Relaxed structures: Pm-3m HoTl(110) on I4/mcm Ni2B(211)

4 cells of HoTl(110) on 3 of Ni2B(211), with [1-11] along [01-1]; the film is strained by +2.3% and −2.9% in the plane and +1.1% along its normal. The learned potential PET-MAD placed the film on the substrate, for up to three pairs of terminations. DFT then relaxed up to 6 Å on each side of the interface, with the rest of the substrate held and the rest of the film rigid, and the same atoms of each slab alone.

The interface (36 B, 20 Ho, 72 Ni and 20 Tl atoms), relaxed in r2SCAN+rVV10:
148
Lattice="-0.8161 6.4157 0 -12.1913 0 0 0 0 38.4" pbc="T T F"
B -11.313 3.022 7.465
B -7.249 3.022 7.465
B -3.186 3.022 7.465
Ni -9.295 6.128 7.581
Ni -5.231 6.128 7.581
Ni -1.167 6.128 7.581
Ni -9.286 3.356 7.695
Ni -5.222 3.356 7.695
Ni -1.158 3.356 7.695
Ni -10.427 1.215 7.757
Ni -6.363 1.215 7.757
Ni -2.299 1.215 7.757
B -8.346 1.644 8.04
B -4.282 1.644 8.04
B -0.218 1.644 8.04
Ni -11.34 4.943 8.071
Ni -7.277 4.943 8.071
Ni -3.213 4.943 8.071
B -10.333 6.392 9.232
B -6.269 6.392 9.232
B -2.205 6.392 9.232
Ni -11.42 2.978 9.468
Ni -7.356 2.978 9.468
Ni -3.292 2.978 9.468
Ni -11.504 0.314 9.711
Ni -7.441 0.314 9.711
Ni -3.377 0.314 9.711
Ni -9.345 4.588 9.713
Ni -5.281 4.588 9.713
Ni -1.217 4.588 9.713
Ni -9.411 1.928 10.035
Ni -5.347 1.928 10.035
Ni -1.283 1.928 10.035
B -11.379 4.933 10.165
B -7.315 4.933 10.165
B -3.251 4.933 10.165
B -12.489 3.385 11.189
B -8.425 3.385 11.189
B -4.361 3.385 11.189
Ni -10.354 6.353 11.33
Ni -6.29 6.353 11.33
Ni -2.226 6.353 11.33
Ni -11.511 1.579 11.673
Ni -7.448 1.579 11.673
Ni -3.384 1.579 11.673
Ni -10.433 3.708 11.652
Ni -6.37 3.708 11.652
Ni -2.306 3.708 11.652
Ni -12.412 5.339 11.982
Ni -8.348 5.339 11.982
Ni -4.284 5.339 11.982
B -9.485 1.885 12.141
B -5.421 1.885 12.141
B -1.357 1.885 12.141
B -10.568 0.375 13.115
B -6.504 0.375 13.115
B -2.44 0.375 13.115
Ni -12.516 3.331 13.283
Ni -8.453 3.337 13.288
Ni -4.399 3.337 13.29
Ni -8.536 0.694 13.604
Ni -4.475 0.684 13.594
Ni -0.405 0.684 13.587
Ni -10.432 4.979 13.62
Ni -6.379 4.974 13.617
Ni -2.32 4.975 13.607
Ni -6.451 2.317 13.949
Ni -2.392 2.312 13.932
Ni -10.511 2.318 13.951
B -12.431 5.28 14.059
B -8.379 5.295 14.083
B -4.319 5.28 14.073
B -9.477 3.785 15.04
B -1.361 3.767 15.03
B -5.424 3.75 15.101
Ni -2.511 0.324 15.249
Ni -10.614 0.332 15.258
Ni -6.57 0.343 15.263
Ni -4.482 1.946 15.576
Ni -0.435 1.939 15.572
Ni -8.57 1.952 15.613
Ni -11.516 4.091 15.575
Ni -7.448 4.094 15.578
Ni -3.386 4.098 15.574
Ni -9.436 5.732 15.836
Ni -5.389 5.701 15.797
Ni -1.309 5.727 15.75
B -2.433 2.264 16.04
B -10.595 2.238 16.089
B -6.493 2.278 16.071
B -3.54 0.627 17.09
B -11.658 0.676 17.059
B -7.625 0.708 17.101
Ni -9.559 3.739 17.128
Ni -1.414 3.751 17.114
Ni -5.471 3.736 17.212
Ni -1.515 1.025 17.578
Ni -5.535 1.079 17.58
Ni -9.621 1.096 17.657
Ni -11.578 5.274 17.716
Ni -7.539 5.346 17.652
B -1.382 5.703 17.687
Ni -11.68 2.595 17.794
Ni -7.576 2.646 17.803
Ni -3.445 2.551 17.758
Ni -3.441 5.23 17.775
B -9.531 5.685 17.844
B -5.48 5.682 17.757
Ho -10.002 3.283 19.69
Ho -3.486 0.367 19.786
Ho -7.113 0.972 19.762
Ho -1.352 4.359 19.808
Tl -0.518 1.412 20.047
Tl -4.3 3.415 20.018
Tl -7.123 4.312 20.014
Tl -10.867 6.321 20.131
Tl -5.309 0.45 22.579
Tl -8.716 2.081 22.619
Ho -2.522 2.187 22.636
Tl -11.807 3.613 22.616
Ho -9.013 5.321 22.62
Tl -3.072 5.351 22.575
Ho -11.586 0.339 22.69
Ho -5.862 3.574 22.656
Ho -7.116 1.063 25.298
Tl -1.021 1.063 25.298
Ho -10.368 2.667 25.298
Tl -4.272 2.667 25.298
Tl -7.524 4.27 25.298
Ho -1.429 4.27 25.298
Tl -10.776 5.874 25.298
Ho -4.681 5.874 25.298
Ho -11.584 0.267 27.996
Tl -5.489 0.273 27.994
Tl -8.741 1.877 27.994
Ho -2.644 1.871 27.996
Tl -11.992 3.481 27.994
Ho -5.896 3.475 27.996
Ho -9.148 5.079 27.996
Tl -3.053 5.085 27.994
Ho -7.119 1.075 30.692
Ho -10.371 2.679 30.692
Ho -1.431 4.282 30.692
Ho -4.683 5.886 30.692
Tl -1.022 1.071 30.844
Tl -4.274 2.675 30.844
Tl -7.526 4.279 30.844
Tl -10.777 5.883 30.844

The strained slab of Pm-3m HoTl(110) alone (20 Ho and 20 Tl atoms), relaxed in r2SCAN+rVV10:
40
Lattice="-0.8161 6.4157 0 -12.1913 0 0 0 0 25.6" pbc="T T F"
Tl -0.808 1.545 7.321
Tl -3.952 3.09 7.33
Tl -7.312 4.752 7.321
Tl -10.456 6.299 7.33
Ho -6.867 1.496 7.457
Ho -10.16 3.027 7.481
Ho -1.179 4.705 7.457
Ho -4.473 6.233 7.481
Tl -5.451 0.293 10.095
Tl -8.681 1.888 10.091
Tl -11.956 3.499 10.095
Tl -2.994 5.095 10.09
Ho -11.528 0.297 10.168
Ho -2.597 1.884 10.159
Ho -5.841 3.507 10.168
Ho -9.101 5.093 10.16
Ho -7.159 0.912 12.79
Tl -1.063 0.912 12.79
Ho -10.411 2.516 12.79
Tl -4.315 2.516 12.79
Tl -7.567 4.12 12.79
Ho -1.471 4.12 12.79
Tl -10.819 5.724 12.79
Ho -4.723 5.724 12.79
Ho -11.626 0.117 15.488
Tl -5.531 0.123 15.487
Tl -8.783 1.727 15.487
Ho -2.687 1.72 15.488
Tl -12.035 3.331 15.487
Ho -5.939 3.324 15.488
Ho -9.19 4.928 15.488
Tl -3.095 4.934 15.487
Ho -7.161 0.924 18.185
Ho -10.413 2.528 18.185
Ho -1.474 4.132 18.185
Ho -4.726 5.736 18.185
Tl -1.064 0.921 18.336
Tl -4.316 2.525 18.336
Tl -7.568 4.129 18.336
Tl -10.82 5.732 18.336
